Relaxed structures from a DFT study of the etch step (*Ge)GeF3 + HF(g) + NH3(g) → *GeH + GeF4(g) + NH3(g) (HF breaking the last Ge-Ge back bond, with NH3 as the proton's relay; once the site has reacted with 2 HF) on Ge(110), with one H on each top Ge atom

They can include metastable forms and reference structures, such as a clean host or a free molecule. Learned potentials proposed many of the starting structures, and made any amorphous part.

A slab (FGe60H23), relaxed in r2SCAN+rVV10 with the first 24 atoms held:
84
Lattice="11.9997 0 0 0 11.3135 0 0 0 22.5" pbc="T T F"
H 2 0.518 6
H 6 0.518 6
H 10 0.518 6
H 0 3.724 6
H 4 3.724 6
H 8 3.724 6
H 2 6.175 6
H 6 6.175 6
H 10 6.175 6
H 0 9.381 6
H 4 9.381 6
H 8 9.381 6
Ge 2 1.414 7.253
Ge 6 1.414 7.253
Ge 10 1.414 7.253
Ge 0 2.828 7.253
Ge 4 2.828 7.253
Ge 8 2.828 7.253
Ge 2 7.071 7.253
Ge 6 7.071 7.253
Ge 10 7.071 7.253
Ge 0 8.485 7.253
Ge 4 8.485 7.253
Ge 8 8.485 7.253
Ge 2.002 -0.001 9.234
Ge 10 0.002 9.235
Ge 0 4.242 9.232
Ge 3.998 4.244 9.234
Ge 7.999 4.244 9.233
Ge 2 5.657 9.232
Ge 5.999 5.656 9.235
Ge 10.001 5.655 9.232
Ge -0.001 9.903 9.231
Ge 4 9.897 9.235
Ge 8.003 9.898 9.235
Ge 6.003 11.309 9.227
Ge 2.001 1.415 11.226
Ge 6.001 1.418 11.213
Ge 9.999 1.417 11.225
Ge 0.001 2.83 11.226
Ge 4.001 2.831 11.227
Ge 8.002 2.833 11.227
Ge 1.999 7.072 11.222
Ge 6.002 7.068 11.23
Ge 10.002 7.068 11.223
Ge 0 8.488 11.224
Ge 4.001 8.485 11.231
Ge 8.003 8.485 11.226
Ge 2.002 -0.001 13.218
Ge 10.003 0.002 13.218
Ge 0.002 4.244 13.219
Ge 4 4.248 13.222
Ge 8 4.248 13.221
Ge 1.999 5.663 13.221
Ge 6 5.664 13.231
Ge 10.004 5.661 13.22
Ge 0 9.9 13.219
Ge 3.996 9.894 13.226
Ge 8.008 9.895 13.222
Ge 6.002 11.294 13.189
Ge 6 1.468 15.117
Ge 1.988 1.42 15.195
Ge 10.007 1.425 15.195
Ge -0.001 2.817 15.194
Ge 3.974 2.819 15.202
Ge 8.022 2.822 15.203
Ge 2.005 7.091 15.195
Ge 6.001 7.103 15.2
Ge 10 7.086 15.194
Ge 0.002 8.469 15.191
Ge 4 8.482 15.211
Ge 8.006 8.478 15.202
H 1.984 0.528 16.449
H 10.003 0.532 16.449
H -0.001 3.711 16.447
H 1.993 6.188 16.443
H 6.003 6.198 16.446
H 10.007 6.182 16.441
H 0.004 9.366 16.443
H 8.014 9.381 16.446
F 6.002 0.385 16.518
H 3.993 3.709 16.458
H 8.006 3.714 16.458
H 3.992 9.386 16.455

A slab (F2Ge60H24), relaxed in r2SCAN+rVV10 with the first 24 atoms held:
86
Lattice="11.9997 0 0 0 11.3135 0 0 0 22.5" pbc="T T F"
H 2 0.518 6
H 6 0.518 6
H 10 0.518 6
H 0 3.724 6
H 4 3.724 6
H 8 3.724 6
H 2 6.175 6
H 6 6.175 6
H 10 6.175 6
H 0 9.381 6
H 4 9.381 6
H 8 9.381 6
Ge 2 1.414 7.253
Ge 6 1.414 7.253
Ge 10 1.414 7.253
Ge 0 2.828 7.253
Ge 4 2.828 7.253
Ge 8 2.828 7.253
Ge 2 7.071 7.253
Ge 6 7.071 7.253
Ge 10 7.071 7.253
Ge 0 8.485 7.253
Ge 4 8.485 7.253
Ge 8 8.485 7.253
Ge 2.007 0.006 9.234
Ge 6 -0.001 9.238
Ge 4 4.242 9.24
Ge 7.996 4.24 9.239
Ge 11.997 4.235 9.23
Ge 1.992 5.65 9.228
Ge 5.998 5.656 9.232
Ge 10.002 5.655 9.231
Ge 0.011 9.911 9.225
Ge 3.998 9.898 9.239
Ge 7.998 9.903 9.23
Ge 10 11.307 9.231
Ge 2.001 1.404 11.238
Ge 5.995 1.41 11.242
Ge 9.995 1.399 11.226
Ge 3.996 2.82 11.235
Ge 8.007 2.82 11.234
Ge 11.992 2.812 11.215
Ge 1.987 7.06 11.217
Ge 5.992 7.08 11.214
Ge 10.022 7.111 11.191
Ge 0.012 8.523 11.227
Ge 3.979 8.474 11.227
Ge 8.001 8.487 11.216
Ge 9.967 0.023 13.249
Ge 4.029 4.242 13.22
Ge 11.977 4.235 13.187
Ge 8.044 4.308 13.164
Ge 1.988 5.612 13.186
Ge 6.022 5.664 13.195
Ge 10.031 5.718 13.17
Ge 8.013 9.863 13.235
Ge 11.994 9.938 13.234
Ge 5.986 11.213 13.175
Ge 2.009 0.014 13.252
Ge 3.957 9.828 13.261
Ge 1.96 1.469 15.214
Ge 9.944 1.468 15.221
Ge 11.962 2.826 15.165
Ge 1.961 7.007 15.156
Ge 6.01 7.041 15.19
Ge 10.021 7.114 15.173
Ge 3.968 8.351 15.224
Ge 0.023 8.477 15.174
Ge 7.993 8.451 15.215
Ge 5.551 1.018 15.303
Ge 3.956 2.882 15.252
Ge 8.325 3.271 15.326
H 6.953 3.066 15.966
F 4.479 11.218 16.145
H 9.007 4.332 16.199
F 6.886 0.762 16.411
H 11.962 3.747 16.401
H 1.898 6.105 16.403
H 6.045 6.108 16.416
H 10.08 6.226 16.426
H 0.059 9.347 16.444
H 1.904 0.602 16.478
H 9.938 0.602 16.488
H 4.015 3.759 16.512
H 7.984 9.361 16.452
H 3.896 9.097 16.553

A slab (F2Ge60H24), relaxed in r2SCAN+rVV10 with the first 24 atoms held:
86
Lattice="11.9997 0 0 0 11.3135 0 0 0 22.5" pbc="T T F"
H 2 0.518 6
H 6 0.518 6
H 10 0.518 6
H 0 3.724 6
H 4 3.724 6
H 8 3.724 6
H 2 6.175 6
H 6 6.175 6
H 10 6.175 6
H 0 9.381 6
H 4 9.381 6
H 8 9.381 6
Ge 2 1.414 7.253
Ge 6 1.414 7.253
Ge 10 1.414 7.253
Ge 0 2.828 7.253
Ge 4 2.828 7.253
Ge 8 2.828 7.253
Ge 2 7.071 7.253
Ge 6 7.071 7.253
Ge 10 7.071 7.253
Ge 0 8.485 7.253
Ge 4 8.485 7.253
Ge 8 8.485 7.253
Ge 9.993 0.006 9.233
Ge 0.004 4.236 9.23
Ge 4.003 4.24 9.239
Ge 8 4.242 9.24
Ge 1.998 5.656 9.231
Ge 6.001 5.656 9.232
Ge 10.008 5.65 9.227
Ge 4.001 9.903 9.23
Ge 8.002 9.898 9.239
Ge 11.989 9.911 9.225
Ge 2 11.307 9.231
Ge 6 11.312 9.237
Ge 2.004 1.399 11.226
Ge 6.005 1.411 11.239
Ge 10 1.405 11.237
Ge 0.009 2.813 11.215
Ge 3.993 2.82 11.233
Ge 8.004 2.82 11.234
Ge 1.977 7.111 11.191
Ge 6.008 7.08 11.213
Ge 10.013 7.06 11.217
Ge 3.998 8.487 11.216
Ge 8.021 8.473 11.226
Ge 11.987 8.523 11.226
Ge 2.033 0.024 13.248
Ge 0.022 4.235 13.189
Ge 7.97 4.243 13.219
Ge 3.955 4.309 13.162
Ge 10.012 5.612 13.186
Ge 1.968 5.719 13.171
Ge 5.978 5.665 13.195
Ge 0.006 9.938 13.233
Ge 3.987 9.864 13.234
Ge 6.015 11.212 13.171
Ge 9.991 0.014 13.251
Ge 8.043 9.827 13.259
Ge 2.057 1.468 15.221
Ge 10.039 1.469 15.215
Ge 0.038 2.824 15.166
Ge 5.989 7.042 15.19
Ge 10.037 7.007 15.156
Ge 1.978 7.117 15.174
Ge 8.031 8.352 15.223
Ge 4.007 8.452 15.214
Ge 11.975 8.478 15.174
Ge 6.451 1.016 15.298
Ge 8.043 2.882 15.25
Ge 3.676 3.272 15.324
H 5.049 3.07 15.963
F 7.52 11.218 16.147
H 2.995 4.333 16.198
F 5.112 0.764 16.401
H 0.037 3.745 16.402
H 5.956 6.108 16.416
H 10.098 6.106 16.404
H 1.921 6.231 16.428
H 11.938 9.349 16.444
H 2.065 0.601 16.488
H 10.094 0.601 16.478
H 7.975 3.755 16.513
H 4.015 9.364 16.451
H 8.103 9.098 16.552

A slab (F2Ge60H24), relaxed in r2SCAN+rVV10 with the first 24 atoms held:
86
Lattice="11.9997 0 0 0 11.3135 0 0 0 25" pbc="T T F"
H 2 0.518 6
H 6 0.518 6
H 10 0.518 6
H 0 3.724 6
H 4 3.724 6
H 8 3.724 6
H 2 6.175 6
H 6 6.175 6
H 10 6.175 6
H 0 9.381 6
H 4 9.381 6
H 8 9.381 6
Ge 2 1.414 7.253
Ge 6 1.414 7.253
Ge 10 1.414 7.253
Ge 0 2.828 7.253
Ge 4 2.828 7.253
Ge 8 2.828 7.253
Ge 2 7.071 7.253
Ge 6 7.071 7.253
Ge 10 7.071 7.253
Ge 0 8.485 7.253
Ge 4 8.485 7.253
Ge 8 8.485 7.253
Ge 2.007 0.006 9.233
Ge 6 -0.001 9.237
Ge 4 4.242 9.239
Ge 7.996 4.24 9.24
Ge 11.997 4.236 9.23
Ge 1.992 5.65 9.227
Ge 5.999 5.656 9.232
Ge 10.002 5.655 9.231
Ge 0.011 9.911 9.225
Ge 3.998 9.899 9.239
Ge 7.998 9.903 9.23
Ge 10 11.308 9.231
Ge 2.001 1.405 11.237
Ge 5.995 1.41 11.24
Ge 9.996 1.399 11.227
Ge 3.997 2.82 11.234
Ge 8.007 2.82 11.235
Ge 11.992 2.813 11.215
Ge 1.987 7.06 11.216
Ge 5.993 7.08 11.214
Ge 10.023 7.11 11.191
Ge 0.012 8.523 11.227
Ge 3.979 8.473 11.226
Ge 8.002 8.487 11.216
Ge 9.968 0.025 13.249
Ge 4.03 4.243 13.219
Ge 11.978 4.235 13.188
Ge 8.044 4.308 13.166
Ge 1.988 5.613 13.186
Ge 6.023 5.666 13.196
Ge 10.031 5.718 13.171
Ge 8.014 9.864 13.235
Ge 11.994 9.939 13.233
Ge 5.986 11.212 13.172
Ge 2.01 0.014 13.25
Ge 3.957 9.827 13.259
Ge 1.965 1.469 15.213
Ge 9.947 1.47 15.222
Ge 11.965 2.825 15.165
Ge 1.962 7.008 15.155
Ge 6.011 7.042 15.192
Ge 10.022 7.118 15.173
Ge 3.969 8.351 15.223
Ge 0.024 8.479 15.173
Ge 7.993 8.453 15.215
Ge 5.554 1.018 15.297
Ge 3.96 2.882 15.251
Ge 8.329 3.274 15.331
H 6.962 3.076 15.982
F 4.487 11.218 16.148
H 9.02 4.337 16.195
F 6.895 0.768 16.399
H 11.967 3.745 16.401
H 1.9 6.106 16.403
H 6.047 6.108 16.418
H 10.081 6.232 16.427
H 0.061 9.349 16.443
H 1.911 0.602 16.477
H 9.942 0.602 16.489
H 4.023 3.757 16.513
H 7.984 9.364 16.452
H 3.896 9.098 16.552

A slab (F3Ge60H25), relaxed in r2SCAN+rVV10 with the first 24 atoms held:
88
Lattice="11.9997 0 0 0 11.3135 0 0 0 25" pbc="T T F"
H 2 0.518 6
H 6 0.518 6
H 10 0.518 6
H 0 3.724 6
H 4 3.724 6
H 8 3.724 6
H 2 6.175 6
H 6 6.175 6
H 10 6.175 6
H 0 9.381 6
H 4 9.381 6
H 8 9.381 6
Ge 2 1.414 7.253
Ge 6 1.414 7.253
Ge 10 1.414 7.253
Ge 0 2.828 7.253
Ge 4 2.828 7.253
Ge 8 2.828 7.253
Ge 2 7.071 7.253
Ge 6 7.071 7.253
Ge 10 7.071 7.253
Ge 0 8.485 7.253
Ge 4 8.485 7.253
Ge 8 8.485 7.253
Ge 9.986 0.003 9.226
Ge 0.001 4.233 9.224
Ge 4.012 4.234 9.231
Ge 7.99 4.229 9.247
Ge 2.001 5.648 9.22
Ge 10.001 5.642 9.222
Ge 6.002 5.658 9.237
Ge 4.007 9.905 9.234
Ge 7.995 9.905 9.234
Ge 11.992 9.927 9.211
Ge 2.007 11.31 9.224
Ge 6 0.015 9.289
Ge 2.01 1.395 11.218
Ge 9.989 1.388 11.232
Ge 3.987 2.84 11.239
Ge 11.996 2.785 11.186
Ge 1.971 7.121 11.16
Ge 6.009 7.078 11.224
Ge 10.027 7.083 11.184
Ge 4.002 8.484 11.215
Ge 8.019 8.472 11.206
Ge 11.989 8.537 11.198
Ge 8.009 2.826 11.264
Ge 5.998 1.425 11.354
Ge 11.995 4.216 13.134
Ge 3.928 4.368 13.129
Ge 1.917 5.692 13.097
Ge 10.03 5.652 13.14
Ge 2.013 0.005 13.229
Ge 8.011 4.293 13.207
Ge 5.988 5.682 13.217
Ge 0.003 9.915 13.225
Ge 9.994 0.01 13.256
Ge 3.944 9.806 13.273
Ge 8.077 9.785 13.262
Ge 6.025 11.121 13.295
H 5.19 2.167 14.673
Ge 0.046 2.838 15.124
Ge 3.94 2.955 15.06
Ge 1.921 6.985 15.121
Ge 10.06 7.002 15.142
Ge 2.039 1.474 15.169
Ge 10.05 1.477 15.209
Ge 5.98 7.053 15.235
Ge 3.903 8.343 15.231
Ge 8.056 8.337 15.235
Ge 11.996 8.451 15.166
Ge 8.29 3.145 15.324
Ge 6.137 0.176 15.8
H 6.923 2.671 15.806
H 8.749 4.2 16.339
H 1.863 6.027 16.325
H 2.07 0.629 16.449
H 4.202 3.709 16.361
H 0.045 3.761 16.355
H 5.986 6.089 16.437
H 10.157 6.097 16.379
H 0.001 9.319 16.436
H 10.158 0.626 16.477
H 3.648 9.201 16.472
H 8.23 9.216 16.474
F 5.869 9.903 16.476
F 7.662 0.429 16.597
F 5.052 1.023 16.863

A slab (F3Ge60H25), relaxed in r2SCAN+rVV10 with the first 24 atoms held:
88
Lattice="11.9997 0 0 0 11.3135 0 0 0 27.5" pbc="T T F"
H 2 0.518 6
H 6 0.518 6
H 10 0.518 6
H 0 3.724 6
H 4 3.724 6
H 8 3.724 6
H 2 6.175 6
H 6 6.175 6
H 10 6.175 6
H 0 9.381 6
H 4 9.381 6
H 8 9.381 6
Ge 2 1.414 7.253
Ge 6 1.414 7.253
Ge 10 1.414 7.253
Ge 0 2.828 7.253
Ge 4 2.828 7.253
Ge 8 2.828 7.253
Ge 2 7.071 7.253
Ge 6 7.071 7.253
Ge 10 7.071 7.253
Ge 0 8.485 7.253
Ge 4 8.485 7.253
Ge 8 8.485 7.253
Ge 9.987 0.004 9.227
Ge 0 4.233 9.224
Ge 4.01 4.234 9.231
Ge 7.99 4.227 9.247
Ge 2.001 5.65 9.22
Ge 10.002 5.643 9.222
Ge 6.002 5.656 9.236
Ge 4.007 9.904 9.236
Ge 7.997 9.905 9.235
Ge 11.991 9.928 9.21
Ge 2.007 11.309 9.223
Ge 6.002 0.012 9.285
Ge 2.011 1.394 11.217
Ge 9.989 1.388 11.232
Ge 3.987 2.838 11.238
Ge 11.997 2.785 11.187
Ge 1.97 7.123 11.16
Ge 6.01 7.076 11.223
Ge 10.028 7.081 11.186
Ge 4.004 8.483 11.218
Ge 8.02 8.472 11.206
Ge 11.989 8.539 11.2
Ge 5.999 1.427 11.346
Ge 8.01 2.826 11.264
Ge 11.997 4.216 13.135
Ge 3.929 4.369 13.126
Ge 1.918 5.694 13.097
Ge 10.03 5.651 13.142
Ge 2.015 0.004 13.229
Ge 8.011 4.29 13.209
Ge 5.989 5.681 13.216
Ge 0.002 9.917 13.227
Ge 9.994 0.011 13.259
Ge 3.945 9.805 13.277
Ge 8.078 9.785 13.265
Ge 6.026 11.12 13.284
H 5.202 2.188 14.691
Ge 0.05 2.84 15.127
Ge 3.938 2.96 15.06
Ge 1.922 6.983 15.123
Ge 10.063 7 15.145
Ge 2.041 1.474 15.169
Ge 10.054 1.481 15.213
Ge 5.981 7.053 15.232
Ge 3.904 8.341 15.239
Ge 8.058 8.333 15.238
Ge 11.997 8.452 15.166
Ge 8.299 3.154 15.333
Ge 6.139 0.193 15.778
H 6.935 2.693 15.839
H 8.779 4.217 16.331
H 1.861 6.028 16.328
H 4.179 3.721 16.361
H 0.049 3.762 16.359
H 5.987 6.088 16.433
H 10.168 6.098 16.385
H 0.005 9.316 16.437
F 5.866 9.913 16.438
H 2.068 0.63 16.45
H 10.162 0.631 16.481
H 3.648 9.192 16.486
H 8.228 9.207 16.481
F 7.669 0.426 16.57
F 5.066 1.028 16.862

A slab (F4Ge60H29N), relaxed in r2SCAN+rVV10 with the first 24 atoms held:
94
Lattice="11.9997 0 0 0 11.3135 0 0 0 27.5" pbc="T T F"
H 2 0.518 6
H 6 0.518 6
H 10 0.518 6
H 0 3.724 6
H 4 3.724 6
H 8 3.724 6
H 2 6.175 6
H 6 6.175 6
H 10 6.175 6
H 0 9.381 6
H 4 9.381 6
H 8 9.381 6
Ge 2 1.414 7.253
Ge 6 1.414 7.253
Ge 10 1.414 7.253
Ge 0 2.828 7.253
Ge 4 2.828 7.253
Ge 8 2.828 7.253
Ge 2 7.071 7.253
Ge 6 7.071 7.253
Ge 10 7.071 7.253
Ge 0 8.485 7.253
Ge 4 8.485 7.253
Ge 8 8.485 7.253
Ge 2.006 0.001 9.225
Ge 9.99 0.005 9.228
Ge 0.001 4.235 9.224
Ge 4.012 4.231 9.235
Ge 7.99 4.227 9.246
Ge 2.001 5.647 9.225
Ge 10 5.642 9.221
Ge 6.002 5.655 9.234
Ge 4.005 9.911 9.223
Ge 7.996 9.908 9.232
Ge 11.995 9.925 9.214
Ge 6 0.015 9.298
Ge 2.008 1.401 11.219
Ge 9.994 1.397 11.231
Ge 0 2.798 11.193
Ge 1.972 7.106 11.178
Ge 6.005 7.074 11.221
Ge 10.029 7.083 11.182
Ge 4 8.476 11.184
Ge 8.015 8.467 11.193
Ge 11.993 8.532 11.2
Ge 3.987 2.845 11.253
Ge 8.008 2.829 11.267
Ge 5.998 1.427 11.377
Ge 0.005 4.226 13.146
Ge 10.037 5.66 13.142
Ge 10 0.009 13.244
Ge 8.017 4.307 13.202
Ge 3.932 4.369 13.154
Ge 1.926 5.715 13.153
Ge 5.992 5.691 13.226
Ge 3.931 9.8 13.227
Ge 8.089 9.786 13.244
Ge -0.001 9.897 13.231
Ge 1.999 11.311 13.219
Ge 6.02 11.084 13.317
H 5.144 2.06 14.658
Ge 0.014 2.831 15.129
Ge 3.933 2.906 15.054
Ge 10.078 7.003 15.147
Ge 2.004 1.461 15.164
Ge 10.015 1.469 15.2
Ge 1.924 7.012 15.194
Ge 5.988 7.092 15.226
Ge 8.083 8.348 15.215
Ge 3.905 8.368 15.189
Ge 11.998 8.471 15.205
Ge 8.253 3.135 15.307
H 6.871 2.668 15.747
Ge 6.096 0.067 15.902
H 8.708 4.169 16.343
H 3.709 9.346 16.339
H 2.02 0.606 16.441
H 4.245 3.614 16.372
H 0.021 3.743 16.37
H 1.898 6.038 16.376
H 10.14 6.092 16.382
H 5.98 6.15 16.445
H 8.268 9.26 16.431
H 11.955 9.365 16.449
H 10.095 0.611 16.466
F 7.535 0.542 16.757
F 5.949 9.85 16.756
F 4.869 0.866 16.869
F 2.004 8.361 18.049
H 2.663 9.034 18.376
H 3.582 10.976 18.459
H 4.642 9.765 18.57
N 3.712 10.052 18.858
H 3.712 10.149 19.866

A slab (F4Ge60H29N), relaxed in r2SCAN+rVV10 with the first 24 atoms held:
94
Lattice="11.9997 0 0 0 11.3135 0 0 0 27.5" pbc="T T F"
H 2 0.518 6
H 6 0.518 6
H 10 0.518 6
H 0 3.724 6
H 4 3.724 6
H 8 3.724 6
H 2 6.175 6
H 6 6.175 6
H 10 6.175 6
H 0 9.381 6
H 4 9.381 6
H 8 9.381 6
Ge 2 1.414 7.253
Ge 6 1.414 7.253
Ge 10 1.414 7.253
Ge 0 2.828 7.253
Ge 4 2.828 7.253
Ge 8 2.828 7.253
Ge 2 7.071 7.253
Ge 6 7.071 7.253
Ge 10 7.071 7.253
Ge 0 8.485 7.253
Ge 4 8.485 7.253
Ge 8 8.485 7.253
Ge -0.001 4.235 9.219
Ge 4.012 4.233 9.238
Ge 7.989 4.228 9.248
Ge 2 5.647 9.22
Ge 9.997 5.646 9.222
Ge 6.002 5.66 9.238
Ge 4.008 9.905 9.236
Ge 7.991 9.907 9.235
Ge 11.998 9.927 9.211
Ge 2.011 11.311 9.226
Ge 9.987 11.312 9.227
Ge 5.999 0.014 9.287
Ge 2.009 1.387 11.23
Ge 9.993 1.383 11.235
Ge 3.994 2.818 11.24
Ge 11.999 2.78 11.173
Ge 1.98 7.119 11.16
Ge 6.004 7.088 11.22
Ge 10.015 7.111 11.168
Ge 3.997 8.492 11.225
Ge 8.007 8.497 11.222
Ge 11.995 8.54 11.201
Ge 8.006 2.81 11.255
Ge 5.998 1.403 11.362
Ge 11.992 4.242 13.088
Ge 3.961 4.342 13.134
Ge 1.941 5.678 13.09
Ge 10.037 5.673 13.105
Ge 8.027 4.301 13.175
Ge 6.008 5.678 13.204
Ge -0.001 9.927 13.223
Ge 2.01 0.006 13.253
Ge 9.985 0.016 13.267
Ge 3.947 9.811 13.289
Ge 8.05 9.819 13.283
Ge 5.998 11.15 13.345
Ge 0.01 2.9 15.076
Ge 3.817 3.027 15.142
Ge 1.936 6.971 15.113
Ge 10.084 7.001 15.115
Ge 0.018 8.45 15.15
Ge 1.954 1.496 15.179
Ge 10.05 1.505 15.201
H 5.171 2.293 15.156
Ge 6.016 7.036 15.22
Ge 3.933 8.306 15.225
Ge 8.085 8.334 15.227
Ge 8.341 3.207 15.31
Ge 5.96 0.193 15.845
H 6.979 2.808 15.871
F 4.159 0.131 16.102
F 7.758 0.282 16.099
H 0.011 3.83 16.305
H 8.856 4.289 16.269
H 1.854 6.027 16.326
H 3.846 3.913 16.405
H 6.02 6.071 16.424
H 10.19 6.1 16.355
H 0.022 9.299 16.434
H 1.821 0.721 16.492
H 10.194 0.702 16.498
H 3.735 9.089 16.519
H 8.266 9.153 16.501
F 6.017 9.934 16.733
H 5.322 2.107 17.482
N 5.892 1.272 17.571
H 6.833 1.528 17.852
H 5.321 9.957 18.15
H 5.473 0.654 18.276
F 5.021 10.293 18.987

A slab (F4Ge60H29N), relaxed in r2SCAN+rVV10 with the first 24 atoms held:
94
Lattice="11.9997 0 0 0 11.3135 0 0 0 27.5" pbc="T T F"
H 2 0.518 6
H 6 0.518 6
H 10 0.518 6
H 0 3.724 6
H 4 3.724 6
H 8 3.724 6
H 2 6.175 6
H 6 6.175 6
H 10 6.175 6
H 0 9.381 6
H 4 9.381 6
H 8 9.381 6
Ge 2 1.414 7.253
Ge 6 1.414 7.253
Ge 10 1.414 7.253
Ge 0 2.828 7.253
Ge 4 2.828 7.253
Ge 8 2.828 7.253
Ge 2 7.071 7.253
Ge 6 7.071 7.253
Ge 10 7.071 7.253
Ge 0 8.485 7.253
Ge 4 8.485 7.253
Ge 8 8.485 7.253
Ge 2.006 0.001 9.225
Ge 9.99 0.005 9.228
Ge 0.001 4.235 9.224
Ge 4.011 4.231 9.235
Ge 7.989 4.227 9.246
Ge 2.001 5.647 9.226
Ge 9.999 5.642 9.221
Ge 6.002 5.655 9.235
Ge 4.004 9.911 9.224
Ge 7.996 9.908 9.232
Ge 11.995 9.925 9.214
Ge 5.999 0.015 9.298
Ge 2.007 1.401 11.22
Ge 9.993 1.397 11.231
Ge 0 2.797 11.193
Ge 1.971 7.107 11.179
Ge 6.004 7.074 11.221
Ge 10.028 7.083 11.182
Ge 4 8.477 11.184
Ge 8.014 8.467 11.193
Ge 11.993 8.532 11.2
Ge 3.987 2.845 11.253
Ge 8.007 2.829 11.266
Ge 5.998 1.427 11.377
Ge 0.004 4.226 13.146
Ge 10.036 5.66 13.142
Ge 10 0.008 13.244
Ge 8.017 4.307 13.201
Ge 3.931 4.369 13.154
Ge 1.925 5.715 13.153
Ge 5.991 5.69 13.226
Ge 3.931 9.802 13.228
Ge 8.089 9.785 13.243
Ge -0.001 9.896 13.232
Ge 1.997 11.312 13.22
Ge 6.021 11.086 13.317
H 5.136 2.053 14.649
Ge 0.011 2.831 15.13
Ge 3.931 2.904 15.052
Ge 10.076 7.002 15.147
Ge 2.001 1.461 15.166
Ge 10.013 1.468 15.199
Ge 1.923 7.012 15.193
Ge 5.987 7.093 15.227
Ge 8.082 8.348 15.215
Ge 3.904 8.368 15.189
Ge 11.996 8.47 15.206
Ge 8.246 3.129 15.303
H 6.862 2.652 15.728
Ge 6.099 0.076 15.903
H 8.687 4.16 16.349
H 3.707 9.346 16.338
H 2.018 0.606 16.443
H 4.251 3.609 16.369
H 0.017 3.744 16.37
H 1.898 6.036 16.375
H 10.136 6.089 16.381
H 5.978 6.152 16.447
H 8.267 9.259 16.432
H 11.954 9.364 16.45
H 10.093 0.611 16.466
F 5.945 9.854 16.746
F 7.537 0.54 16.766
F 4.873 0.874 16.871
F 2.002 8.382 18.048
H 2.672 9.045 18.373
H 3.651 10.961 18.429
H 4.667 9.722 18.603
N 3.739 10.045 18.856
H 3.715 10.17 19.861

A slab (Ge59H26), relaxed in r2SCAN+rVV10 with the first 24 atoms held:
85
Lattice="11.9997 0 0 0 11.3135 0 0 0 27.5" pbc="T T F"
H 2 0.518 6
H 6 0.518 6
H 10 0.518 6
H 0 3.724 6
H 4 3.724 6
H 8 3.724 6
H 2 6.175 6
H 6 6.175 6
H 10 6.175 6
H 0 9.381 6
H 4 9.381 6
H 8 9.381 6
Ge 2 1.414 7.253
Ge 6 1.414 7.253
Ge 10 1.414 7.253
Ge 0 2.828 7.253
Ge 4 2.828 7.253
Ge 8 2.828 7.253
Ge 2 7.071 7.253
Ge 6 7.071 7.253
Ge 10 7.071 7.253
Ge 0 8.485 7.253
Ge 4 8.485 7.253
Ge 8 8.485 7.253
Ge 2.001 0 9.232
Ge 5.999 0.001 9.233
Ge 9.997 0 9.231
Ge 0 4.242 9.231
Ge 4 4.242 9.24
Ge 7.999 4.241 9.24
Ge 1.999 5.654 9.231
Ge 6 5.653 9.232
Ge 10.001 5.654 9.231
Ge 0 9.905 9.229
Ge 4 9.9 9.233
Ge 7.998 9.9 9.232
Ge 1.999 1.417 11.221
Ge 5.999 1.414 11.225
Ge 9.999 1.417 11.221
Ge -0.001 2.833 11.224
Ge 4 2.828 11.239
Ge 7.999 2.828 11.239
Ge 1.992 7.072 11.218
Ge 5.999 7.062 11.225
Ge 10.007 7.072 11.218
Ge -0.001 8.495 11.22
Ge 3.997 8.475 11.217
Ge 8.002 8.475 11.216
Ge -0.001 4.242 13.22
Ge 3.998 4.248 13.233
Ge 8.002 4.249 13.232
Ge 1.997 5.663 13.211
Ge 6 5.657 13.228
Ge 10.002 5.664 13.21
Ge -0.001 9.914 13.21
Ge 3.994 9.88 13.208
Ge 8.004 9.88 13.206
Ge 2.01 11.312 13.206
Ge 5.999 11.264 13.172
Ge 9.988 11.311 13.206
H 6.001 0.815 14.445
Ge 1.987 1.412 15.181
Ge 10.011 1.411 15.182
Ge 11.998 2.781 15.17
Ge 1.988 7.096 15.183
Ge 6 7.089 15.196
Ge 10.01 7.096 15.184
Ge -0.001 8.49 15.178
Ge 3.996 8.467 15.19
Ge 8.003 8.468 15.188
Ge 3.774 3.023 15.324
Ge 8.225 3.025 15.324
H 5.072 2.387 15.809
H 6.926 2.393 15.811
H 1.977 0.521 16.436
H 10.022 0.52 16.437
H 11.998 3.666 16.431
H 3.352 4.057 16.38
H 8.651 4.059 16.377
H 1.965 6.214 16.445
H 6 6.187 16.447
H 10.034 6.214 16.445
H 0 9.382 16.434
H 3.996 9.378 16.432
H 8.002 9.381 16.43
